Relaxed structures from a DFT study of these cases:
- Sc in place of one Si atom in the top plane of the Si-terminated C54-TiSi2(111) surface; axes a < b < c
- Sc in place of one Si atom 0.6 Å below the Si-terminated C54-TiSi2(111) surface; axes a < b < c
- Sc in place of one Si atom 3.1 Å below the Si-terminated C54-TiSi2(111) surface; axes a < b < c
- Sc in place of one Si atom 4.4 Å below the Si-terminated C54-TiSi2(111) surface; axes a < b < c

They can include metastable forms, forms that only their symmetry keeps from distorting, and reference structures, such as a clean host or a free molecule. Many lattices were held, and may come from another functional. Learned potentials proposed many of the starting structures, and made any amorphous part.

A slab (1 Sc, 35 Si and 18 Ti atoms), relaxed in rev-vdW-DF2 with the first 15 atoms held:
54
Lattice="7.6399 0 0 -3.5942 8.9087 0 0 0 24.4" pbc="T T F"
Si 1.923 2.756 5.5
Si -1.822 5.725 5.5
Si 2.073 8.695 5.5
Si 4.988 2.775 6.434
Si 1.243 5.744 6.434
Si -2.502 8.714 6.434
Ti 3.425 0.784 6.756
Ti -0.319 3.754 6.756
Ti 3.576 6.724 6.756
Ti 6.49 0.804 7.689
Ti 2.746 3.773 7.689
Ti -0.999 6.743 7.689
Si 1.183 1.783 8.011
Si 5.079 4.752 8.011
Si 1.334 7.722 8.011
Si 4.256 1.822 8.926
Si 0.509 4.797 8.928
Si 4.41 7.767 8.931
Si -1.111 2.86 9.21
Si 2.785 5.829 9.21
Si -0.955 8.794 9.221
Si 1.949 2.849 10.143
Si 2.098 8.794 10.139
Si -1.809 5.845 10.15
Ti 0.389 0.87 10.499
Ti 4.278 3.831 10.494
Ti 0.538 6.805 10.501
Ti 3.432 0.901 11.433
Ti -0.312 3.875 11.418
Ti 3.59 6.848 11.416
Si 5.774 1.844 11.712
Si 2.033 4.809 11.709
Si -1.704 7.809 11.784
Si 1.243 1.915 12.696
Si 5.114 4.86 12.679
Si 1.378 7.869 12.69
Si 3.511 2.912 13.004
Si -0.265 5.898 12.986
Si 3.654 8.888 12.981
Si -1.07 2.948 13.738
Si 2.812 5.911 13.722
Si -0.906 8.886 13.946
Ti -2.51 6.888 14.249
Ti 1.263 3.958 14.342
Ti 5.045 0.962 14.36
Ti 0.45 1.099 15.111
Ti 4.379 3.98 15.13
Ti 0.71 6.956 15.079
Si 2.787 2.009 15.564
Si -1 5.243 15.595
Si 2.999 8.081 15.564
Si -1.051 2.878 16.105
Si 2.794 5.705 16.082
Sc -1.28 8.384 16.532

A slab (1 Sc, 35 Si and 18 Ti atoms), relaxed in rev-vdW-DF2 with the first 15 atoms held:
54
Lattice="7.6399 0 0 -3.5942 8.9087 0 0 0 24.4" pbc="T T F"
Si 1.923 2.756 5.5
Si -1.822 5.725 5.5
Si 2.073 8.695 5.5
Si 4.988 2.775 6.434
Si 1.243 5.744 6.434
Si -2.502 8.714 6.434
Ti 3.425 0.784 6.756
Ti -0.319 3.754 6.756
Ti 3.576 6.724 6.756
Ti 6.49 0.804 7.689
Ti 2.746 3.773 7.689
Ti -0.999 6.743 7.689
Si 1.183 1.783 8.011
Si 5.079 4.752 8.011
Si 1.334 7.722 8.011
Si 4.259 1.82 8.925
Si 0.506 4.796 8.928
Si 4.409 7.765 8.929
Si -1.109 2.86 9.202
Si 2.784 5.828 9.207
Si -0.956 8.794 9.231
Si 2.105 8.794 10.144
Si 1.95 2.841 10.158
Si -1.821 5.861 10.168
Ti 0.398 0.861 10.507
Ti 4.277 3.831 10.49
Ti 0.529 6.806 10.494
Ti -0.315 3.887 11.398
Ti 3.585 6.847 11.418
Ti 3.447 0.888 11.451
Si 5.794 1.856 11.694
Si 2.028 4.806 11.699
Si -1.71 7.816 11.836
Si 1.232 1.883 12.729
Si 5.112 4.873 12.676
Si 1.37 7.83 12.687
Si 3.49 2.931 12.973
Si -0.269 5.897 12.972
Si 3.654 8.874 13.004
Si 2.805 5.922 13.702
Si -1.034 2.976 13.769
Ti 5.028 1.004 14.146
Si -0.915 8.873 14.218
Ti 1.271 3.958 14.347
Ti -2.52 6.868 14.322
Ti 4.357 3.917 15.132
Ti 0.636 6.914 15.096
Ti 0.419 1.033 15.164
Si -1.003 5.066 15.485
Si 2.706 2.056 15.597
Si 2.914 8.062 15.605
Si 2.768 5.671 16.039
Si 6.475 2.726 16.181
Sc 4.681 0.779 16.833

A slab (1 Sc, 35 Si and 18 Ti atoms), relaxed in rev-vdW-DF2 with the first 15 atoms held:
54
Lattice="7.6399 0 0 -3.5942 8.9087 0 0 0 24.4" pbc="T T F"
Si 1.923 2.756 5.5
Si -1.822 5.725 5.5
Si 2.073 8.695 5.5
Si 4.988 2.775 6.434
Si 1.243 5.744 6.434
Si -2.502 8.714 6.434
Ti 3.425 0.784 6.756
Ti -0.319 3.754 6.756
Ti 3.576 6.724 6.756
Ti 6.49 0.804 7.689
Ti 2.746 3.773 7.689
Ti -0.999 6.743 7.689
Si 1.183 1.783 8.011
Si 5.079 4.752 8.011
Si 1.334 7.722 8.011
Si 4.259 1.819 8.929
Si 0.514 4.797 8.931
Si 4.403 7.762 8.927
Si -1.109 2.858 9.205
Si 2.786 5.83 9.217
Si -0.961 8.796 9.215
Si 1.937 2.863 10.147
Si -1.806 5.835 10.148
Si 2.094 8.797 10.15
Ti 0.384 0.852 10.5
Ti 4.28 3.836 10.492
Ti 0.533 6.806 10.51
Ti 3.445 0.899 11.417
Ti -0.302 3.879 11.398
Ti 3.581 6.858 11.425
Si 5.794 1.854 11.726
Si -1.719 7.798 11.749
Si 2.049 4.829 11.767
Si 1.214 1.88 12.677
Si 5.096 4.877 12.684
Si 1.359 7.838 12.729
Si 3.488 2.95 12.936
Si -0.24 5.883 12.973
Si 3.616 8.797 13.124
Si -1.037 2.98 13.788
Si -0.903 8.892 13.813
Si 2.823 6.016 13.85
Ti 4.984 1.031 14.214
Ti 1.298 3.9 14.293
Ti -2.419 6.863 14.338
Ti 0.506 1.11 15.11
Ti 4.327 3.951 15.132
Ti 0.507 6.898 15.165
Si 2.819 1.963 15.42
Si -0.95 4.88 15.446
Si 6.256 2.454 16.135
Si 2.519 5.496 16.128
Sc 2.956 8.149 16.116
Si -1.262 8.509 16.187

A slab (1 Sc, 35 Si and 18 Ti atoms), relaxed in rev-vdW-DF2 with the first 15 atoms held:
54
Lattice="7.6399 0 0 -3.5942 8.9087 0 0 0 24.4" pbc="T T F"
Si 1.923 2.756 5.5
Si -1.822 5.725 5.5
Si 2.073 8.695 5.5
Si 4.988 2.775 6.434
Si 1.243 5.744 6.434
Si -2.502 8.714 6.434
Ti 3.425 0.784 6.756
Ti -0.319 3.754 6.756
Ti 3.576 6.724 6.756
Ti 6.49 0.804 7.689
Ti 2.746 3.773 7.689
Ti -0.999 6.743 7.689
Si 1.183 1.783 8.011
Si 5.079 4.752 8.011
Si 1.334 7.722 8.011
Si 4.256 1.83 8.929
Si 0.514 4.793 8.928
Si 4.405 7.755 8.927
Si -1.107 2.858 9.205
Si 2.788 5.818 9.23
Si -0.962 8.798 9.207
Si 2.104 8.78 10.15
Si 1.927 2.892 10.166
Si -1.796 5.821 10.152
Ti 0.388 0.861 10.491
Ti 4.28 3.841 10.509
Ti 0.539 6.799 10.498
Ti 3.437 0.912 11.409
Ti -0.313 3.891 11.409
Ti 3.587 6.823 11.443
Si 5.791 1.844 11.688
Si -1.711 7.788 11.701
Si 2.029 4.847 11.829
Si 1.203 1.901 12.682
Si 5.104 4.908 12.714
Si 1.396 7.787 12.712
Si 3.463 2.941 12.982
Si -0.243 5.888 13.003
Si 3.644 8.848 12.976
Si -1.095 2.97 13.725
Si -0.912 8.897 13.731
Si 2.826 5.895 14.142
Ti 4.998 1.005 14.163
Ti -2.45 6.957 14.327
Ti 1.228 3.864 14.366
Ti 0.427 0.971 15.128
Ti 4.394 3.908 15.114
Ti 0.612 6.984 15.132
Si -0.982 5.111 15.512
Si 2.77 2.067 15.589
Si 2.913 7.963 15.568
Si -1.041 2.781 16.117
Si -1.075 8.592 16.12
Sc 4.981 0.752 16.904

A slab (1 Sc, 35 Si and 18 Ti atoms), relaxed in rev-vdW-DF2 with the first 15 atoms held:
54
Lattice="7.6399 0 0 -3.5942 8.9087 0 0 0 24.4" pbc="T T F"
Si 1.923 2.756 5.5
Si -1.822 5.725 5.5
Si 2.073 8.695 5.5
Si 4.988 2.775 6.434
Si 1.243 5.744 6.434
Si -2.502 8.714 6.434
Ti 3.425 0.784 6.756
Ti -0.319 3.754 6.756
Ti 3.576 6.724 6.756
Ti 6.49 0.804 7.689
Ti 2.746 3.773 7.689
Ti -0.999 6.743 7.689
Si 1.183 1.783 8.011
Si 5.079 4.752 8.011
Si 1.334 7.722 8.011
Si 4.257 1.836 8.926
Si 0.507 4.79 8.925
Si 4.41 7.761 8.925
Si -1.105 2.859 9.218
Si 2.772 5.809 9.185
Si -0.95 8.799 9.223
Si -1.807 5.819 10.144
Si 1.971 2.886 10.151
Si 2.135 8.763 10.24
Ti 0.418 0.917 10.461
Ti 4.297 3.839 10.528
Ti 0.501 6.801 10.496
Ti 3.568 6.763 11.339
Ti 3.415 0.922 11.446
Ti -0.309 3.872 11.453
Si 5.742 1.884 11.709
Si -1.761 7.775 11.711
Si 2.019 4.83 11.755
Si 5.153 4.905 12.721
Si 1.254 7.851 12.683
Si 1.334 2.066 12.763
Si 3.568 2.969 13.042
Si -0.245 5.918 13.031
Sc 3.697 8.903 13.036
Si 2.888 6.082 13.723
Si 2.541 0.019 13.786
Si -0.939 2.804 13.807
Ti 1.331 4.08 14.426
Ti 4.929 0.983 14.455
Ti -2.418 6.863 14.508
Ti 4.456 4.083 15.149
Ti 0.681 7.061 15.149
Ti 0.58 1.159 15.374
Si 2.855 2.231 15.546
Si -0.859 5.175 15.609
Si 3.029 8.166 15.622
Si 2.849 5.81 16.091
Si -1.093 2.875 16.185
Si -0.85 8.801 16.163

A slab (1 Sc, 35 Si and 18 Ti atoms), relaxed in rev-vdW-DF2 with the first 15 atoms held:
54
Lattice="7.6399 0 0 -3.5942 8.9087 0 0 0 24.4" pbc="T T F"
Si 1.923 2.756 5.5
Si -1.822 5.725 5.5
Si 2.073 8.695 5.5
Si 4.988 2.775 6.434
Si 1.243 5.744 6.434
Si -2.502 8.714 6.434
Ti 3.425 0.784 6.756
Ti -0.319 3.754 6.756
Ti 3.576 6.724 6.756
Ti 6.49 0.804 7.689
Ti 2.746 3.773 7.689
Ti -0.999 6.743 7.689
Si 1.183 1.783 8.011
Si 5.079 4.752 8.011
Si 1.334 7.722 8.011
Si 4.245 1.817 8.909
Si 4.394 7.773 8.932
Si 0.54 4.788 9.006
Si -1.108 2.833 9.206
Si -0.963 8.799 9.213
Si 2.816 5.826 9.285
Si 1.946 2.795 10.079
Si -1.819 5.874 10.129
Si 2.085 8.83 10.14
Ti 0.378 0.841 10.542
Ti 4.36 3.794 10.495
Ti 0.498 6.879 10.485
Ti 3.417 0.946 11.433
Ti -0.465 3.865 11.416
Ti 3.645 6.979 11.441
Si 5.769 1.813 11.784
Sc 2.056 4.769 11.827
Si -1.668 7.797 11.789
Si 1.211 2.048 12.718
Si 5.032 4.969 12.717
Si 1.406 7.82 12.71
Si -0.233 5.894 13.009
Si 7.269 0.011 13.062
Si 3.585 2.872 13.119
Si 2.687 0.08 13.777
Si -1.088 3.01 13.808
Si 2.919 6.043 13.931
Ti 5.027 0.981 14.409
Ti -2.392 6.982 14.429
Ti 1.263 3.958 14.57
Ti 0.497 1.092 15.181
Ti 4.356 4.069 15.217
Ti 0.64 7.007 15.182
Si -0.953 5.105 15.544
Si 2.973 8.05 15.538
Si 2.817 2.151 15.614
Si -0.945 8.73 16.134
Si 6.489 2.768 16.168
Si 2.726 5.73 16.28
